Relaxed crystal structures

Pt2Te2Se (R-3m), relaxed in r2SCAN:
{"group": "R-3m", "cell": {"a": 3.919, "c": 54.61}, "sites": [["Pt", "6c", 0, 0, 0.0568], ["Pt", "6c", 0, 0, 0.1527], ["Te", "6c", 0, 0, 0.3649], ["Te", "6c", 0, 0, 0.4628], ["Se", "6c", 0, 0, 0.2532]]}

Te2SeO7 (Pmn21), relaxed in HSEsol:
{"group": "Pmn2_1", "cell": {"a": 8.571, "b": 7.4, "c": 4.848}, "sites": [["Te", "4b", 0.2047, 0.1697, 0], ["Se", "2a", 0, 0.4522, 0.4328], ["O", "2a", 0, 0.1001, 0.1191], ["O", "2a", 0, 0.3045, 0.6839], ["O", "2a", 0, 0.6584, 0.5386], ["O", "4b", 0.1568, 0.4178, 0.2438], ["O", "4b", 0.2145, 0.9247, 0.8297]]}

Sn5Se7 (P21/m), relaxed in r2SCAN:
{"group": "P2_1/m", "cell": {"a": 9.164, "b": 3.935, "c": 23.228, "beta": 109.57}, "sites": [["Sn", "2e", 0.0416, 0.25, 0.3605], ["Sn", "2e", 0.8209, 0.75, 0.2154], ["Sn", "2e", 0.2681, 0.75, 0.5122], ["Sn", "2e", 0.5936, 0.25, 0.0662], ["Sn", "2e", 0.1198, 0.75, 0.076], ["Se", "2e", 0.3322, 0.25, 0.4409], ["Se", "2e", 0.1155, 0.75, 0.2932], ["Se", "2e", 0.8954, 0.25, 0.1482], ["Se", "2e", 0.9678, 0.75, 0.4277], ["Se", "2e", 0.7465, 0.25, 0.2825], ["Se", "2e", 0.5262, 0.75, 0.1359], ["Se", "2e", 0.1864, 0.25, 0.006]]}
